Relaxed structures from a DFT study of interstitial Si near the interface of SiO2 on Si3N4

They can include metastable forms and reference structures, such as a clean host or a free molecule. Learned potentials proposed many of the starting structures, and made any amorphous part.

A periodic cell (H22N162O150Si195, charge +3, net moment 1 μB), relaxed in HSE06:
529
Lattice="11.3 11.3 0 -11.3 11.3 0 0.0291 0.0511 25.4063" pbc="T T T"
O -5.021 10.134 0.147
O 6.121 10.206 0.062
Si -4.47 8.608 0.24
Si 6.802 8.71 0.184
O -2.224 17.061 0.24
N 1.78 6.459 0.348
Si -8.108 9.726 0.302
Si 3.111 9.667 0.277
O -0.853 10.557 0.25
O 10.493 10.625 0.318
N -0.644 19.21 0.337
O -2.313 5.872 0.374
N -0.625 7.84 0.412
N 1.674 17.747 0.378
Si -1.712 2.247 0.678
Si -1.717 13.56 0.677
O 4.966 5.966 0.779
N -7.149 8.356 0.829
N 4.143 8.388 0.779
O 4.964 17.223 0.83
O -0.264 2.931 0.947
N 1.602 9.242 0.877
N 1.641 20.572 0.863
Si 2.074 12.53 1.007
Si -5.241 16.102 1.038
Si 1.107 2.007 1.055
N -7.541 11.136 1.096
N 3.474 11.259 1.083
O -0.437 14.47 1.109
Si 6.143 16.139 1.112
Si 5.4 11.019 1.212
Si -1.357 17.959 1.229
N -3.035 3.098 1.297
Si 3.444 3.796 1.317
Si -5.818 10.884 1.296
N -3.097 14.351 1.256
Si -1.316 6.597 1.414
Si 3.514 15.163 1.382
N 6.171 12.41 1.582
N -5.04 12.299 1.664
O 2.829 13.73 1.74
O -8.781 13.816 1.666
N -6.233 14.796 1.709
N -4.698 7.957 1.834
N 6.593 8.042 1.786
Si -0.641 11.096 1.776
N -1.989 12.199 1.835
N 9.192 12.15 1.812
N 5.112 14.893 1.815
Si 10.57 11.134 1.892
N -0.112 5.5 2.011
Si 1.51 6.11 1.966
Si 1.52 17.498 2.025
N 0.796 12.094 2.085
Si -3.54 12.865 2.082
Si 7.725 12.908 2.057
N 0.628 0.88 2.225
N -0.18 16.938 2.193
N 2.696 4.937 2.326
Si 4.993 8.425 2.32
N 2.607 16.223 2.349
Si -6.295 8.405 2.382
N -4.264 16.608 2.386
N -4.167 5.297 2.452
Si -0.327 15.243 2.513
Si 1.265 9.158 2.585
N 5.087 10.105 2.648
Si 1.278 20.54 2.559
Si -5.801 13.449 2.729
Si -3.366 15.21 2.733
N -2.221 18.349 2.68
Si -3.266 3.891 2.817
N -0.344 9.779 2.819
N -6.122 10.041 2.814
Si 5.5 13.502 2.767
N -0.351 21.068 2.843
N -2.15 7.128 2.902
H -1.071 9.079 2.932
Si -7.562 11.018 2.891
Si -3.943 18.269 2.891
Si -3.904 6.94 2.963
Si 3.715 11.027 2.999
H -1.04 20.351 3.031
N 1.472 7.529 3.075
N 1.492 18.891 3.067
N -4.217 13.849 3.425
N 7.067 13.826 3.423
Si -0.332 4.607 3.466
H 3.673 6.914 3.52
N 2.365 10.137 3.543
N -8.938 10.195 3.515
N 0.841 14.581 3.547
N -1.752 15.378 3.539
H 3.65 18.125 3.473
N -7.007 12.566 3.635
N -1.817 3.832 3.749
N -6.92 7.478 3.703
N 4.472 7.515 3.682
N 4.318 12.551 3.695
Si 0.762 12.865 3.713
Si 0.674 1.677 3.844
N 0.857 3.41 3.751
Si 2.364 4.223 3.844
H -1.58 12.714 3.764
Si -1.47 17.274 3.786
Si 2.225 15.523 3.86
H -1.617 1.796 4.139
N -0.796 12.533 4.369
N -0.861 1.216 4.466
Si -1.648 6.717 4.536
N -0.144 5.994 4.646
N -4.482 7.385 4.583
N 6.927 7.434 4.564
N 2.419 5.666 4.702
Si 1.341 6.906 4.727
N 2.227 16.94 4.747
Si 1.355 18.354 4.718
N -0.254 17.787 4.847
N -9.356 12.44 4.907
N 1.951 12.396 4.882
N 3.428 3.524 4.982
N 3.281 14.823 5.012
N -2.779 16.867 4.954
N -2.867 5.555 5.107
Si -9.401 10.718 5.118
Si 1.892 10.669 5.136
Si -7.792 13.163 5.108
Si 3.489 13.167 5.138
H -3.727 13.769 5.131
Si -6.061 7.221 5.166
Si 5.319 7.23 5.164
H 7.402 13.763 5.224
Si -2.197 15.371 5.447
Si -2.274 4.021 5.466
N 0.325 10.367 5.677
Si -0.996 11.575 5.732
N 0.351 21.667 5.713
N -2.043 7.776 5.847
Si 10.288 11.537 5.809
Si 3.315 4.998 5.934
Si -3.521 6.844 5.919
N -3.116 14.037 5.922
Si 3.248 16.324 5.928
Si -3.396 18.141 5.87
N 4.878 5.678 5.962
N 8.05 14.021 5.973
N 4.817 16.971 5.991
N 1.875 7.695 6.199
N -8.193 10.17 6.235
N 1.955 19.047 6.191
N 3.084 10.136 6.254
N 8.944 10.584 6.341
N -2.359 10.684 6.261
H -0.459 5.007 6.371
H -5.72 10.685 6.438
H 5.556 10.693 6.406
N 5.094 8.289 6.542
Si -0.739 17.655 6.479
N -1.966 18.849 6.519
N -6.211 8.286 6.561
N -1.131 4.307 6.657
N -7.11 12.847 6.671
N 4.15 12.843 6.693
N -1.22 15.971 6.746
Si 3.38 8.504 6.796
Si -7.9 8.563 6.819
Si -2.007 9.079 6.892
Si 4.29 11.136 6.98
Si -6.996 11.154 6.973
H 0.688 14.609 7.048
N -0.531 12.196 7.237
Si -2.006 20.374 7.193
N -0.552 0.834 7.323
N 2.297 5.167 7.349
N -4.304 17.828 7.297
N -4.32 6.553 7.384
Si 0.347 10.628 7.378
N 2.277 16.51 7.38
Si -5.507 16.576 7.379
Si 5.755 16.585 7.417
Si 0.391 21.945 7.416
Si -3.823 13.806 7.497
Si 7.467 13.811 7.568
N -5.22 14.845 7.568
N 6.044 14.861 7.645
Si 1.845 6.787 7.734
N -3.586 9.178 7.748
Si -3.29 10.914 7.746
Si 1.804 18.149 7.725
Si 7.947 10.92 7.771
Si -4.958 8.146 7.858
Si 6.343 8.107 7.855
N 7.646 9.201 7.855
N -4.464 12.197 7.882
N 6.77 12.197 7.916
N -0.553 9.296 7.956
N 1.616 11.51 8.146
Si -6.613 13.862 8.065
Si 4.678 13.853 8.094
N 0.58 14.526 8.061
N -0.483 20.627 8.08
Si -1.04 3.797 8.248
N -9.643 11.519 8.165
N 0.595 3.159 8.262
N 3.189 7.677 8.312
Si -1.146 15.232 8.275
N 3.16 19.022 8.331
Si 0.539 1.497 8.423
Si 0.521 12.782 8.389
N -2.369 2.719 8.512
N -2.368 14.075 8.475
Si 1.969 4.066 8.617
N -7.058 10.869 8.698
N 4.211 10.856 8.699
Si 2.03 15.452 8.665
N 4.926 5.533 8.811
N 4.866 16.858 8.835
N 0.593 6.951 8.919
N -8.015 14.398 8.866
N 3.24 14.372 8.873
N 0.63 18.285 9.028
N -2.374 11.231 9.17
N 8.865 11.189 9.193
Si -5.609 11.698 9.22
Si 0.244 8.595 9.294
Si 5.657 11.678 9.252
Si -7.006 7.044 9.444
Si 4.317 6.996 9.436
Si 2.595 10.966 9.437
Si 0.319 19.955 9.407
N 5.634 8.12 9.46
N -5.67 8.157 9.461
Si -8.673 11 9.46
N -1.07 4.866 9.582
Si -1.89 12.833 9.585
Si 9.415 12.773 9.605
H -5.996 16.268 9.562
H 5.276 16.322 9.592
N -6.171 13.191 9.681
N 5.081 13.171 9.706
N -1.05 16.18 9.663
N 1.692 9.549 9.845
N -9.539 9.571 9.93
N -0.181 12.744 9.943
N -0.2 1.272 9.982
H -1.908 4.828 10.143
N 1.725 4.839 10.145
Si 0.259 5.741 10.195
N 1.702 16.1 10.196
N -4.788 10.667 10.259
N 6.462 10.659 10.303
H -1.815 16.031 10.307
Si 0.284 17.079 10.271
Si -7.708 13.62 10.409
Si 3.562 13.6 10.43
Si -3.215 11.212 10.666
Si 8.047 11.196 10.694
N -8.863 12.323 10.67
N 2.402 12.303 10.654
Si 5.889 9.129 10.838
Si -5.4 9.163 10.837
N -0.391 8.682 10.877
N 3.878 6.484 11.02
H -2.492 7.036 11.021
N -2.841 12.922 10.973
N 8.446 12.89 10.995
N 3.86 17.803 11.031
H -2.437 18.382 11.046
N -0.33 20.016 10.976
Si 2.938 5.023 11.343
Si 0.669 0.882 11.393
Si 0.663 12.196 11.366
Si 2.956 16.326 11.381
Si 1.177 9.213 11.451
Si 1.241 20.547 11.537
N -7.612 14.788 11.702
N 3.671 14.772 11.717
N -0.119 6.257 11.822
Si -1.323 7.534 11.757
Si -1.289 18.874 11.82
O 7.078 8.748 11.908
O -4.205 8.773 11.892
N -6.793 9.183 11.905
N 4.491 9.163 11.895
N -0.097 17.572 11.886
N 0.944 10.693 12.237
N -2.564 10.795 12.214
N 8.717 10.764 12.234
Si -7.495 7.649 12.328
Si 3.78 7.632 12.305
N -10.298 10.72 12.308
N 2.05 8.02 12.374
N 2.087 19.329 12.442
Si -2.2 12.504 12.491
Si 9.095 12.476 12.507
N -0.5 1.603 12.605
N -0.491 12.928 12.571
O 2.241 5.423 12.765
O 2.255 16.722 12.796
Si 1.163 6.622 12.92
O -5.68 16.042 12.931
O 5.593 16.039 12.929
Si 7.454 9.935 13.004
Si -3.821 9.953 12.99
N -5.176 11.072 13.01
N 6.104 11.058 13.026
Si 1.196 17.936 12.977
N -1.689 8.17 13.3
Si 4.629 10.234 13.3
Si -6.651 10.254 13.313
Si -6.759 14.842 13.256
Si 4.536 14.827 13.274
N -1.674 19.479 13.362
H -1.099 8.964 13.521
O -7.991 11.142 13.534
O 3.272 11.108 13.471
O -5.881 13.541 13.573
O 5.419 13.533 13.583
H -1.102 20.285 13.59
N -6.622 7.056 13.75
N 4.664 7.052 13.741
O 8.05 12.935 13.682
O -3.248 12.969 13.655
Si 1.712 10.749 13.766
Si -9.552 10.782 13.835
Si -5.278 5.957 13.91
O -3.838 6.751 13.869
Si -4.774 12.456 13.943
Si -5.279 17.265 13.914
O -3.835 18.059 13.89
Si 6.519 12.438 13.958
Si 0.129 1.902 14.148
Si 0.132 13.197 14.127
O 1.202 3.096 14.201
O 1.179 14.411 14.216
O 0.838 6.896 14.491
Si -2.882 7.935 14.505
O 0.868 18.204 14.542
Si -2.89 19.242 14.543
O 3.612 3.734 14.612
O 1.503 9.434 14.645
N -3.699 9.45 14.634
O -10.355 11.892 14.645
O 0.957 11.886 14.584
O 3.6 15.02 14.622
N 7.571 9.443 14.653
O 1.551 20.751 14.696
N -6.412 9.547 14.882
N 4.851 9.545 14.882
O -1.037 2.179 15.203
Si -6.749 7.925 15.243
Si 4.521 7.917 15.232
O -1.055 13.423 15.172
O -5.097 5.15 15.311
O -5.091 16.463 15.319
Si 2.261 3.292 15.429
Si 1.53 8.033 15.438
Si 2.245 14.593 15.441
O -4.88 11.836 15.45
O 6.39 11.828 15.467
Si 1.568 19.347 15.48
Si -4.983 10.198 15.619
Si 6.281 10.19 15.627
O 3.047 7.64 15.806
O 3.086 18.948 15.838
O -2.189 7.734 15.942
O -2.192 19.059 15.982
O -5.633 7.392 16.316
O 5.632 7.395 16.318
O -8.867 13.18 16.26
O 2.41 13.177 16.262
O 1.549 4.368 16.463
O 1.542 15.675 16.473
Si -4.961 5.951 16.706
Si -4.968 17.267 16.712
Si -1.052 1.989 16.802
O -0.784 5.773 16.804
Si -1.069 13.273 16.776
O 0.819 8.248 16.861
O -0.784 17.104 16.861
O 0.844 19.547 16.895
O -2.56 12.841 17.144
Si -1.996 6.754 17.209
O -5.132 9.968 17.225
O 6.137 9.958 17.234
O 8.752 12.857 17.151
O 0.088 0.955 17.266
O -3.467 6.059 17.317
O 0.077 12.256 17.259
O -3.479 17.394 17.342
Si -2.003 18.083 17.253
Si 0.225 4.659 17.396
Si -9.607 12.199 17.382
Si 1.681 12.194 17.386
Si 0.212 15.954 17.404
O -0.697 3.356 17.546
O -9.325 10.577 17.506
O 1.956 10.573 17.492
O -0.73 14.661 17.484
O -5.831 16.423 17.742
O 5.464 16.422 17.74
Si 1.202 9.248 18.089
Si 1.224 20.556 18.116
O -6.618 14.09 18.387
O 4.651 14.098 18.425
Si -3.335 13.079 18.529
Si 7.962 13.09 18.527
O -1.641 7.471 18.63
Si -5.47 10.763 18.602
Si 5.825 10.77 18.607
O -4.025 14.542 18.586
O 7.255 14.545 18.574
O -0.229 9.677 18.722
O -4.465 11.988 18.707
O 6.835 11.992 18.69
O -9.038 12.872 18.743
Si -5.497 15.205 18.731
Si 5.787 15.208 18.739
O -1.644 18.803 18.673
O -0.208 20.998 18.735
O -6.921 11.46 18.753
O 4.373 11.46 18.762
O 2.247 12.86 18.752
O 0.592 5.102 18.894
O 0.591 16.32 18.918
Si -7.473 12.937 19.135
O 2.074 8.393 19.188
Si 3.81 12.927 19.159
O 2.079 19.683 19.213
Si -1.336 8.799 19.515
Si -1.324 20.145 19.538
O -2.256 12.78 19.688
O 9.035 12.811 19.693
O -2.756 9.515 19.773
O 8.561 9.578 19.767
O -5.283 9.81 19.906
O 6.03 9.841 19.926
O 3.823 6.555 20.19
O -5.56 15.92 20.175
O 5.735 15.915 20.184
O 3.811 17.823 20.229
Si 0.725 4.963 20.491
Si 2.49 7.455 20.457
Si 0.747 16.217 20.513
Si 2.485 18.738 20.482
O 1.814 3.794 20.733
O 3.897 13.348 20.72
O -7.387 13.397 20.681
Si -3.957 9.799 20.834
Si 7.368 9.849 20.837
O 1.841 15.06 20.78
O 1.311 6.426 20.93
O 1.299 17.698 20.933
O -0.7 8.672 21.019
O -0.698 20.054 21.049
Si 4.817 5.599 21.061
Si 4.819 16.877 21.094
Si -2.34 12.222 21.197
Si 8.962 12.298 21.219
O -0.662 4.549 21.285
O -0.618 15.755 21.32
Si 3.115 3.229 21.505
O -3.647 11.279 21.47
O -1.075 11.287 21.549
O 7.673 11.32 21.493
O 10.252 11.389 21.569
Si 3.134 14.495 21.555
O 2.869 8.436 21.714
O 2.864 19.725 21.726
O 3.971 4.535 21.951
O -5.548 6.499 22.013
O 5.75 6.533 21.976
O -4.08 8.686 22.007
O 7.256 8.713 21.996
O -2.296 13.601 22.041
O 8.939 13.707 22.023
O 3.996 15.797 21.991
Si -0.494 9.888 22.087
Si -0.464 21.286 22.099
Si -1.285 3.552 22.441
O 1.074 10.225 22.352
O -10.187 10.263 22.367
Si -1.243 14.755 22.459
Si 6.779 7.409 22.834
O -8.659 13.756 22.821
Si -4.528 7.386 22.876
Si -9.122 9.199 22.949
Si 2.146 9.178 22.931
O 2.668 13.737 22.893
O -0.051 2.68 22.995
O -0.025 13.921 23.132
O -3.238 6.493 23.299
O -3.253 17.777 23.255
O -1.208 9.392 23.451
O -1.205 20.824 23.463
O -2.062 15.539 23.621
Si 1.373 2.919 23.668
O -2.006 4.321 23.683
O 1.425 4.598 23.772
O 1.258 8.123 23.791
Si 1.415 14.182 23.773
O 1.408 15.855 23.847
O 1.266 19.435 23.782
O 3.64 6.543 23.992
O -8.097 9.812 24.063
O 3.144 9.851 24.058
O 3.61 17.822 24.069
Si -3.022 16.602 24.343
Si -2.99 5.356 24.434
N -5.234 7.77 24.4
N 6.078 7.82 24.361
Si 2.521 5.483 24.575
Si 2.488 16.777 24.639
H -1.6 13.122 24.722
H 9.481 13.121 24.713
O 1.457 1.872 24.906
O -4.405 4.78 25.04
Si -1.39 9.215 25.032
O 1.543 13.111 25.016
O -4.429 16.067 24.992
Si -1.389 20.652 25.039
Si 4.677 7.174 25.087
O 3.365 4.239 25.183
Si -6.629 7.155 25.152
O 3.328 15.521 25.245
O -2.9 8.862 25.34
O 8.373 9.034 25.341
Si 1.02 7.943 25.367
Si 1.035 19.306 25.359
